Relaxed point defects in SrZnO2 (Pnma)

Each is one defect in a periodic cell, named by the atoms that it adds and removes. Nearby atoms may have rearranged, and its site needn't be the most stable one. Unless it was free, the lattice is the bulk crystal's, which may come from another functional.

K in place of one Sr atom (KO48Sr23Zn24, charge +1), loosely relaxed in r2SCAN:
96
Lattice="-5.8177 -10.0103 0 5.8177 -10.0103 0 -5.8177 0 11.3311" pbc="T T T"
O 4.215 -9.194 0.38
O -1.392 -15.881 0.465
O -1.42 -12.517 0.471
O -1.441 -9.175 0.461
O -1.489 -5.842 0.476
O -1.405 -2.491 0.46
Zn 3.486 -7.508 1.011
Sr 1.103 -15.795 1.303
K -4.79 -9.262 1.327
Zn -1.809 -14.19 1.448
Zn -1.841 -7.528 1.414
Sr 1.025 -12.526 1.508
Sr -4.768 -12.417 1.489
Zn -1.839 -10.848 1.484
Zn 4.01 -10.833 1.464
Sr 0.953 -9.228 1.545
Sr 0.928 -5.776 1.547
Zn -1.803 -4.131 1.483
O -3.3 -14.174 2.712
O 2.506 -10.861 2.732
O 2.6 -7.506 2.745
O -3.294 -4.193 2.736
O -3.242 -10.893 2.821
O -0.374 -14.261 2.916
O -0.385 -10.844 2.936
O -0.481 -7.512 2.936
O -3.364 -7.447 2.857
O -0.39 -4.168 2.943
O -6.259 -10.857 2.994
O -4.886 -7.441 2.978
Sr -1.975 -19.262 4.13
Sr -1.985 -15.788 4.112
Zn 1.092 -14.243 4.206
Zn -4.729 -14.124 4.199
Sr -1.858 -12.506 4.166
Zn 1.074 -10.883 4.217
Zn -4.727 -10.789 4.192
Sr -1.956 -9.195 4.225
Zn 1.054 -7.512 4.181
Sr -1.922 -5.82 4.235
Sr -1.89 -2.524 4.176
Zn -5.122 -7.504 4.882
O -4.325 -15.855 5.154
O -4.335 -12.496 5.215
O 1.468 -12.537 5.204
O 1.497 -9.17 5.172
O -4.325 -9.213 5.37
O -4.312 -5.797 5.382
O -6.927 -7.506 5.89
O -1.509 -14.199 6.082
O -1.492 -10.856 6.121
O -7.344 -10.826 6.108
O -1.496 -4.163 6.125
O -1.47 -7.509 6.163
Sr -4.007 -17.52 7.14
Sr -3.966 -14.155 7.124
Zn -6.945 -12.497 7.119
Zn -1.133 -12.532 7.118
Zn -6.844 -9.206 7.113
Zn -1.111 -9.209 7.133
Zn -6.831 -5.802 7.091
Zn -1.124 -5.814 7.133
Sr -3.951 -10.859 7.191
Sr -3.944 -4.156 7.19
Sr -3.966 -0.854 7.17
Sr -3.821 -7.513 7.377
O -5.441 -15.827 8.356
O -5.48 -12.488 8.398
O 0.382 -9.176 8.376
O -5.483 -2.553 8.386
O -2.514 -15.871 8.458
O -8.345 -9.127 8.485
O -5.442 -9.141 8.488
O -5.442 -5.874 8.48
O -8.363 -12.526 8.582
O -2.554 -12.522 8.595
O -2.513 -9.199 8.638
O -2.508 -5.831 8.662
Zn -3.974 -15.796 9.755
Sr -6.842 -14.161 9.823
Zn -4.045 -12.467 9.85
Sr -1.007 -10.864 9.831
Sr -6.907 -10.84 9.847
Zn -9.793 -9.184 9.84
Sr -6.928 -7.505 9.796
Sr -0.919 -7.517 9.793
Sr -6.89 -4.172 9.842
Zn -4.033 -2.57 9.838
Zn -3.99 -5.807 9.936
Zn -3.954 -9.219 9.958
O -4.271 -17.461 10.729
O -10.154 -10.893 10.726
O -4.372 -14.158 10.799
O -4.47 -10.851 10.913
O -4.444 -4.178 10.92
O -4.15 -7.495 11.033

K in place of one Sr atom (KO96Sr47Zn48, charge -1), relaxed in r2SCAN:
192
Lattice="0 10.0103 -11.3311 0 10.0103 11.3311 11.6354 10.0103 0" pbc="T T T"
O 4.44 14.178 -10.867
K 1.138 10.845 -9.854
Zn 4.103 12.504 -9.838
Zn 9.941 19.204 -9.831
O 8.441 15.844 -8.59
O 8.428 19.18 -8.581
O 2.69 12.601 -8.516
O 5.555 12.509 -8.409
O 5.538 15.855 -8.409
O 11.297 19.112 -8.343
Zn 1.205 9.185 -7.176
Sr 4.015 10.844 -7.162
Zn 1.206 12.505 -7.176
Sr 9.865 20.855 -7.152
Zn 7.024 12.51 -7.142
Sr 4.044 14.186 -7.147
Zn 7.019 15.849 -7.144
Sr 9.835 17.51 -7.145
Zn 7.018 19.188 -7.142
O 1.519 7.505 -6.114
O 1.515 10.845 -6.128
O 1.519 14.184 -6.113
O 7.341 14.181 -6.125
O 7.324 17.516 -6.119
O 7.33 20.855 -6.117
O 4.304 9.177 -5.196
O 4.304 12.511 -5.196
O 4.309 15.849 -5.202
O 10.097 15.85 -5.197
O 10.094 19.187 -5.184
O 10.093 22.522 -5.184
Sr 1.793 5.847 -4.19
Sr 1.787 9.177 -4.191
Zn 4.62 10.844 -4.183
Sr 1.787 12.512 -4.191
Sr 7.61 12.511 -4.171
Zn 4.617 14.18 -4.182
Zn 10.431 14.181 -4.186
Sr 1.793 15.842 -4.19
Sr 7.608 15.849 -4.174
Zn 4.625 17.517 -4.189
Zn 10.434 17.517 -4.182
Sr 7.608 19.187 -4.174
Zn 10.43 20.855 -4.179
Sr 7.607 22.522 -4.173
Zn 10.434 24.192 -4.182
O 0.285 4.199 -2.946
O 0.285 7.515 -2.924
O 0.284 10.845 -2.924
O 6.106 10.845 -2.921
O 0.285 14.174 -2.924
O 6.105 14.185 -2.924
O 0.285 17.491 -2.946
O 6.106 17.521 -2.92
O 6.102 20.855 -2.918
O 3.206 17.497 -2.757
O 3.196 7.513 -2.739
O 3.194 10.844 -2.741
O 9.009 10.845 -2.746
O 3.196 14.176 -2.739
O 9.014 14.176 -2.733
O 9.014 17.513 -2.733
O 9.011 20.855 -2.729
O 9.014 24.196 -2.733
Zn 1.716 4.214 -1.506
Sr 4.704 5.841 -1.486
Zn 1.709 7.515 -1.481
Sr 4.703 9.178 -1.486
Zn 1.709 10.844 -1.482
Zn 7.541 10.844 -1.468
Sr 4.702 12.51 -1.486
Sr 10.533 12.509 -1.474
Zn 1.708 14.174 -1.481
Zn 7.527 14.179 -1.476
Sr 4.704 15.848 -1.486
Sr 10.52 15.845 -1.484
Zn 1.716 17.476 -1.506
Zn 7.527 17.518 -1.476
Sr 4.682 19.184 -1.479
Sr 10.518 19.185 -1.486
Zn 7.522 20.854 -1.475
Sr 4.682 22.525 -1.48
Sr 10.517 22.524 -1.486
Zn 7.526 24.191 -1.476
Sr 10.52 25.864 -1.484
O 1.4 2.552 -0.552
O 1.401 19.137 -0.552
O 1.386 5.853 -0.46
O 1.385 9.18 -0.459
O 7.177 9.172 -0.468
O 1.385 12.509 -0.459
O 7.177 12.517 -0.467
O 1.386 15.836 -0.46
O 7.204 15.849 -0.461
O 7.21 19.185 -0.459
O 7.21 22.524 -0.459
O 10.061 10.845 0.432
O 4.43 7.506 0.465
O 4.425 10.844 0.463
O 4.43 14.182 0.465
O 10.246 14.175 0.465
O 4.439 17.521 0.464
O 10.245 17.517 0.465
O 4.459 20.855 0.471
O 10.252 20.855 0.465
O 10.245 24.193 0.465
O 10.246 27.535 0.465
Sr 1.127 4.098 1.481
Zn 4.108 5.833 1.48
Sr 1.121 7.491 1.493
Sr 6.94 7.511 1.492
Zn 4.112 9.177 1.482
Sr 1.123 10.844 1.492
Sr 6.968 10.844 1.484
Zn 4.112 12.512 1.482
Zn 9.941 12.496 1.501
Sr 1.121 14.198 1.493
Sr 6.939 14.178 1.492
Zn 9.935 15.84 1.485
Zn 4.108 15.856 1.48
Sr 6.938 17.52 1.492
Sr 1.127 17.591 1.481
Zn 4.102 19.195 1.493
Zn 9.932 19.185 1.483
Sr 6.939 20.854 1.493
Zn 9.933 22.524 1.483
Sr 6.938 24.189 1.492
Zn 9.936 25.869 1.485
O 2.625 5.846 2.739
O 2.625 9.177 2.743
O 2.625 12.511 2.743
O 8.428 12.519 2.75
O 2.625 15.844 2.738
O 8.44 15.856 2.741
O 8.452 19.186 2.747
O 8.452 22.522 2.747
O 2.69 19.099 2.815
O 5.529 9.177 2.928
O 5.529 12.511 2.927
O 5.538 15.844 2.922
O 11.352 15.861 2.926
O 5.555 19.19 2.922
O 11.355 19.189 2.928
O 11.355 22.52 2.928
O 11.352 25.848 2.926
O 11.296 12.588 2.988
Zn 1.205 5.825 4.18
Sr 4.026 7.506 4.175
Zn 1.204 9.175 4.19
Sr 4.03 10.844 4.18
Zn 1.204 12.514 4.189
Zn 7.017 12.51 4.188
Sr 4.025 14.183 4.175
Sr 9.834 14.189 4.187
Zn 1.205 15.863 4.18
Zn 7.019 15.85 4.187
Sr 4.044 17.513 4.184
Sr 9.851 17.516 4.176
Zn 7.024 19.189 4.189
Sr 9.851 20.855 4.18
Sr 9.851 24.193 4.176
O 1.526 7.506 5.201
O 1.524 10.845 5.209
O 1.527 14.183 5.201
O 7.324 14.183 5.212
O 7.34 17.518 5.206
O 7.354 20.855 5.21
O 4.299 9.176 6.128
O 4.299 12.512 6.128
O 10.097 15.849 6.134
O 4.309 15.85 6.129
O 10.11 19.185 6.126
O 10.111 22.524 6.126
Zn 4.625 14.182 7.142
Zn 4.618 17.519 7.149
Zn 10.431 17.518 7.145
Zn 10.434 20.855 7.148
Sr 1.789 9.175 7.174
Zn 4.616 10.844 7.15
Sr 1.788 12.514 7.174
Sr 7.608 15.85 7.157
Sr 7.61 19.188 7.16
O 0.285 10.845 8.401
O 6.106 14.178 8.411
O 6.105 17.513 8.408
O 3.196 10.845 8.591
O 3.206 14.202 8.574
O 9.014 17.523 8.598
Zn 1.714 10.845 9.886
Zn 7.528 17.52 9.855
Sr 10.534 19.191 9.857
O 7.204 15.85 10.87
